Relaxed structures: P3121 Te(10-10) on I4/mmm CaO2(001)

3 cells of Te(10-10) on 8 of CaO2(001), with [1-210] along [110]; the film is strained by +3.7% and +3.6% in the plane and −4.0% along its normal. The learned potential PET-MAD placed the film on the substrate, for up to three pairs of terminations. DFT then relaxed up to 6 Å on each side of the interface, with the rest of the substrate held and the rest of the film rigid, and the same atoms of each slab alone.

The interface (Ca48O96Te54), relaxed in r2SCAN+rVV10:
198
Lattice="3.2731 3.2731 0 -13.0925 13.0925 0 0 0 56" pbc="T T F"
O -0.003 3.264 7.36
O -3.276 6.537 7.36
O -0.002 6.537 7.36
O -6.549 9.81 7.36
O -3.276 9.81 7.36
O -9.822 13.084 7.36
O -6.549 13.084 7.36
O -9.822 16.357 7.36
Ca -1.639 4.902 8.182
Ca 1.634 4.902 8.182
Ca -4.912 8.175 8.182
Ca -1.639 8.175 8.182
Ca -8.185 11.449 8.182
Ca -4.912 11.449 8.182
Ca -11.459 14.722 8.182
Ca -8.185 14.722 8.182
O 0 3.267 8.869
O -3.273 6.54 8.869
O 0 6.54 8.869
O -6.546 9.813 8.869
O -3.273 9.813 8.869
O -9.82 13.086 8.869
O -6.547 13.086 8.869
O -9.82 16.36 8.869
O 1.622 1.641 10.722
O -1.651 4.914 10.722
O 1.622 4.914 10.722
O -4.924 8.188 10.722
O -1.651 8.188 10.722
O -8.197 11.461 10.722
O -4.924 11.461 10.722
O -8.197 14.734 10.722
Ca -0.01 3.274 11.483
Ca 3.264 3.274 11.483
Ca -3.283 6.547 11.483
Ca -0.01 6.547 11.483
Ca -6.556 9.82 11.483
Ca -3.283 9.82 11.483
Ca -9.829 13.093 11.483
Ca -6.556 13.093 11.483
O -1.637 1.637 12.219
O 1.637 1.637 12.219
O -4.91 4.91 12.219
O -1.637 4.91 12.219
O -8.183 8.183 12.219
O -4.91 8.183 12.219
O -11.456 11.456 12.219
O -8.183 11.456 12.219
O 0 0 14.033
O -3.273 3.273 14.033
O 0 3.273 14.033
O -6.546 6.546 14.033
O -3.273 6.546 14.033
O -9.819 9.819 14.033
O -6.546 9.819 14.033
O -9.819 13.092 14.033
Ca -1.637 1.637 14.784
Ca 1.637 1.637 14.784
Ca -4.91 4.91 14.784
Ca -1.637 4.91 14.784
Ca -8.183 8.183 14.784
Ca -4.91 8.183 14.784
Ca -11.456 11.456 14.784
Ca -8.183 11.456 14.784
O 0 0 15.536
O -3.273 3.273 15.536
O 0 3.273 15.536
O -6.546 6.546 15.536
O -3.273 6.546 15.536
O -9.819 9.819 15.536
O -6.546 9.819 15.536
O -9.819 13.092 15.536
O -1.637 1.637 17.349
O 1.637 1.637 17.349
O -4.91 4.91 17.349
O -1.637 4.91 17.349
O -8.183 8.183 17.349
O -4.91 8.183 17.349
O -11.456 11.456 17.349
O -8.183 11.456 17.349
Ca 0 0 18.101
Ca -3.273 3.273 18.101
Ca 0 3.273 18.101
Ca -6.546 6.546 18.101
Ca -3.273 6.546 18.101
Ca -9.819 9.819 18.101
Ca -6.546 9.819 18.101
Ca -9.819 13.092 18.101
O -1.637 1.637 18.853
O 1.637 1.637 18.853
O -4.91 4.91 18.853
O -1.637 4.91 18.853
O -8.183 8.183 18.853
O -4.91 8.183 18.853
O -11.456 11.456 18.853
O -8.183 11.456 18.853
O 0 0 20.666
O -3.273 3.273 20.666
O 0 3.273 20.666
O -6.546 6.546 20.666
O -3.273 6.546 20.666
O -9.819 9.819 20.666
O -6.546 9.819 20.666
O -9.819 13.092 20.666
Ca -1.627 4.89 21.416
Ca 1.645 4.892 21.426
Ca -4.904 8.164 21.435
Ca -1.629 8.164 21.407
Ca -8.178 11.441 21.426
Ca -4.905 11.44 21.408
Ca -11.452 14.717 21.422
Ca -8.179 14.717 21.414
O 0.015 3.241 22.16
O -3.25 6.498 22.157
O 0.015 6.511 22.156
O -6.541 9.788 22.157
O -3.26 9.777 22.154
O -9.814 13.07 22.158
O -6.538 13.063 22.156
O -9.808 16.338 22.159
O -4.942 8.165 23.927
O -1.61 1.629 24
O 1.646 1.649 24.019
O -1.612 4.903 23.984
O -1.641 8.169 23.997
O -8.173 11.434 23.964
O -4.928 11.437 23.997
O -11.452 11.462 23.982
Ca -3.271 3.277 24.643
Ca -3.279 9.807 24.619
Ca -6.54 13.08 24.647
Ca 0.007 3.267 24.746
Ca -3.28 6.54 24.705
Ca -6.555 9.806 24.704
Ca -13.081 13.091 24.695
Ca -9.811 13.081 24.689
O -4.896 8.174 25.439
O -1.645 1.645 25.505
O -1.666 4.915 25.488
O -1.641 8.176 25.503
O -11.441 11.442 25.488
O -4.897 11.436 25.504
O -8.18 11.451 25.469
O -11.439 14.709 25.526
Te -0.064 4.583 28.144
Te -4.353 9.024 28.208
Te -8.841 13.399 28.184
Te -2.687 4.91 29.032
Te -7.013 9.301 28.981
Te -11.471 13.636 29.077
Te -7.279 11.959 30.047
Te 1.435 3.215 30.104
Te -2.883 7.568 30.118
Te -1.605 3.011 31.837
Te -5.971 7.366 31.841
Te -10.334 11.735 31.842
Te -0.996 6.491 32.819
Te -5.36 10.855 32.819
Te -9.724 15.22 32.819
Te -0.118 1.527 33.803
Te -4.482 5.891 33.803
Te -8.846 10.255 33.803
Te 0.053 4.62 35.539
Te -4.311 8.984 35.539
Te -8.676 13.348 35.539
Te -2.633 4.855 36.531
Te -6.997 9.219 36.531
Te -11.361 13.583 36.531
Te 1.519 3.163 37.515
Te -2.845 7.527 37.515
Te -7.209 11.891 37.515
Te -1.584 2.983 39.251
Te -5.948 7.348 39.251
Te -10.312 11.712 39.251
Te -0.996 6.491 40.243
Te -5.36 10.855 40.243
Te -9.724 15.22 40.243
Te -0.118 1.527 41.227
Te -4.482 5.891 41.227
Te -8.846 10.255 41.227
Te 0.053 4.62 42.963
Te -4.311 8.984 42.963
Te -8.676 13.348 42.963
Te -2.633 4.855 43.955
Te -6.997 9.219 43.955
Te -11.361 13.583 43.955
Te 1.542 3.161 44.908
Te -2.822 7.526 44.908
Te -7.186 11.89 44.908
Te -1.517 2.942 46.684
Te -5.881 7.306 46.684
Te -10.245 11.67 46.684
Te -0.894 6.431 47.757
Te -5.258 10.795 47.757
Te -9.622 15.159 47.757
Te -0.099 1.412 48.609
Te -4.463 5.776 48.609
Te -8.828 10.14 48.609

The strained slab of P3121 Te(10-10) alone (Te54), relaxed in r2SCAN+rVV10:
54
Lattice="3.2731 3.2731 0 -13.0925 13.0925 0 0 0 33.6" pbc="T T F"
Te -0.066 4.619 6.573
Te -4.43 8.983 6.573
Te -8.794 13.347 6.573
Te -2.68 4.901 7.479
Te -7.045 9.265 7.479
Te -11.409 13.63 7.479
Te 1.456 3.22 8.493
Te -2.909 7.584 8.493
Te -7.273 11.948 8.493
Te -1.605 3 10.262
Te -5.969 7.364 10.262
Te -10.333 11.728 10.262
Te -1 6.471 11.231
Te -5.364 10.835 11.231
Te -9.728 15.199 11.231
Te -0.122 1.506 12.215
Te -4.486 5.87 12.215
Te -8.85 10.234 12.215
Te 0.049 4.6 13.952
Te -4.315 8.964 13.952
Te -8.679 13.328 13.952
Te -2.637 4.834 14.943
Te -7.001 9.198 14.943
Te -11.365 13.563 14.943
Te 1.515 3.143 15.927
Te -2.849 7.507 15.927
Te -7.213 11.871 15.927
Te -1.588 2.963 17.664
Te -5.952 7.327 17.664
Te -10.316 11.691 17.664
Te -1 6.471 18.655
Te -5.364 10.835 18.655
Te -9.728 15.199 18.655
Te -0.122 1.506 19.639
Te -4.486 5.87 19.639
Te -8.85 10.234 19.639
Te 0.049 4.6 21.376
Te -4.315 8.964 21.376
Te -8.679 13.328 21.376
Te -2.637 4.834 22.367
Te -7.001 9.198 22.367
Te -11.365 13.563 22.367
Te 1.538 3.141 23.321
Te -2.826 7.505 23.321
Te -7.19 11.869 23.321
Te -1.521 2.921 25.097
Te -5.885 7.286 25.097
Te -10.249 11.65 25.097
Te -0.897 6.41 26.169
Te -5.262 10.774 26.169
Te -9.626 15.139 26.169
Te -0.103 1.391 27.021
Te -4.467 5.755 27.021
Te -8.832 10.12 27.021
